Relaxed structures: Au(001) on YOF(0001) (rhombohedral oxyfluoride structure)

The metal film is strained to fit the substrate, and the learned potential PET-MAD placed it. DFT then relaxed the substrate's upper half and the film's two nearest planes, with the rest of the film rigid.

The substrate's slab alone (32 F, 32 O and 32 Y atoms), relaxed in r2SCAN+rVV10:
96
Lattice="5.679 3.2788 0 -7.572 13.1151 0 0 0 31.1791" pbc="T T F"
F 1.892 3.277 5.5
F 5.678 3.278 5.5
F -0.001 6.556 5.5
F 3.785 6.556 5.5
F -1.894 9.835 5.5
F 1.892 9.835 5.5
F -3.787 13.114 5.5
F -0.001 13.114 5.5
Y 1.892 1.092 6.562
Y -0.001 4.37 6.562
Y 3.785 4.37 6.562
Y -1.894 7.649 6.562
Y 1.893 7.649 6.562
Y -3.787 10.928 6.562
Y -0.001 10.928 6.562
Y -1.894 14.207 6.562
O -0.001 2.185 7.127
O 3.785 2.185 7.127
O -1.894 5.463 7.127
O 1.892 5.463 7.127
O -3.787 8.742 7.127
O -0.001 8.742 7.127
O -5.68 12.021 7.127
O -1.894 12.021 7.127
O 1.893 1.092 8.813
O 0 4.371 8.813
O 3.786 4.371 8.813
O -1.893 7.65 8.813
O 1.893 7.65 8.813
O -3.786 10.928 8.813
O 0 10.928 8.813
O -1.893 14.207 8.813
Y 0 2.185 9.375
Y 3.786 2.185 9.375
Y -1.893 5.464 9.375
Y 1.893 5.464 9.375
Y -3.786 8.743 9.375
Y 0 8.743 9.375
Y -5.679 12.021 9.375
Y -1.893 12.021 9.375
F 0 0 10.426
F -1.893 3.279 10.426
F 1.893 3.279 10.426
F -3.786 6.558 10.426
F 0 6.558 10.426
F -5.679 9.836 10.426
F -1.893 9.836 10.426
F -3.786 13.115 10.426
F 0 2.186 11.783
F 3.786 2.186 11.783
F -1.893 5.465 11.783
F 1.893 5.465 11.783
F -3.786 8.743 11.783
F 0 8.743 11.783
F -5.679 12.022 11.783
F -1.893 12.022 11.783
Y 1.893 3.278 12.832
Y 5.679 3.278 12.832
Y 0 6.557 12.832
Y 3.786 6.557 12.832
Y -1.893 9.836 12.832
Y 1.893 9.836 12.832
Y -3.786 13.114 12.832
Y 0 13.114 12.832
O 1.892 1.092 13.394
O -0.001 4.371 13.394
O 3.785 4.371 13.394
O -1.894 7.65 13.394
O 1.892 7.65 13.394
O -3.787 10.929 13.394
O -0.001 10.929 13.394
O -1.894 14.207 13.394
O 1.892 3.278 15.077
O 5.678 3.278 15.077
O -0.001 6.556 15.077
O 3.785 6.556 15.077
O -1.894 9.835 15.077
O 1.892 9.835 15.077
O -3.787 13.114 15.077
O -0.001 13.114 15.077
Y 1.892 1.092 15.643
Y -0.001 4.371 15.643
Y 3.785 4.371 15.643
Y -1.894 7.649 15.643
Y 1.892 7.649 15.643
Y -3.787 10.928 15.643
Y -0.001 10.928 15.643
Y -1.894 14.207 15.643
F -0.001 2.185 16.704
F 3.785 2.185 16.704
F -1.894 5.464 16.704
F 1.892 5.464 16.704
F -3.787 8.742 16.704
F -0.001 8.742 16.704
F -5.68 12.021 16.704
F -1.894 12.021 16.704

The strained film alone (48 Au atoms), relaxed in r2SCAN+rVV10:
48
Lattice="5.679 3.2788 0 -7.572 13.1151 0 0 0 31.1791" pbc="T T F"
Au 0.94 2.83 18.942
Au 4.884 3.65 18.942
Au -1.269 4.47 18.942
Au 2.675 5.289 18.942
Au -3.477 6.109 18.942
Au 0.467 6.929 18.942
Au -1.742 8.568 18.942
Au -3.95 10.207 18.942
Au -0.007 11.027 18.942
Au -6.159 11.847 18.942
Au -2.215 12.666 18.942
Au -4.424 14.306 18.942
Au 1.178 0.783 20.985
Au -1.03 2.423 20.985
Au 2.913 3.242 20.985
Au 0.705 4.882 20.985
Au -1.504 6.521 20.985
Au 2.44 7.341 20.985
Au -3.712 8.16 20.985
Au 0.232 8.98 20.985
Au -1.977 10.62 20.985
Au -4.185 12.259 20.985
Au -0.242 13.079 20.985
Au -2.45 14.718 20.985
Au 0.946 2.838 23.049
Au 4.89 3.657 23.049
Au -1.262 4.477 23.049
Au 2.682 5.297 23.049
Au -3.471 6.116 23.049
Au 0.473 6.936 23.049
Au -1.735 8.575 23.049
Au -3.944 10.215 23.049
Au 0 11.035 23.049
Au -6.152 11.854 23.049
Au -2.209 12.674 23.049
Au -4.417 14.313 23.049
Au 1.183 0.788 25.099
Au -1.025 2.428 25.099
Au 2.918 3.248 25.099
Au 0.71 4.887 25.099
Au -1.499 6.526 25.099
Au 2.445 7.346 25.099
Au -3.707 8.166 25.099
Au 0.237 8.985 25.099
Au -1.972 10.625 25.099
Au -4.18 12.264 25.099
Au -0.237 13.084 25.099
Au -2.445 14.723 25.099
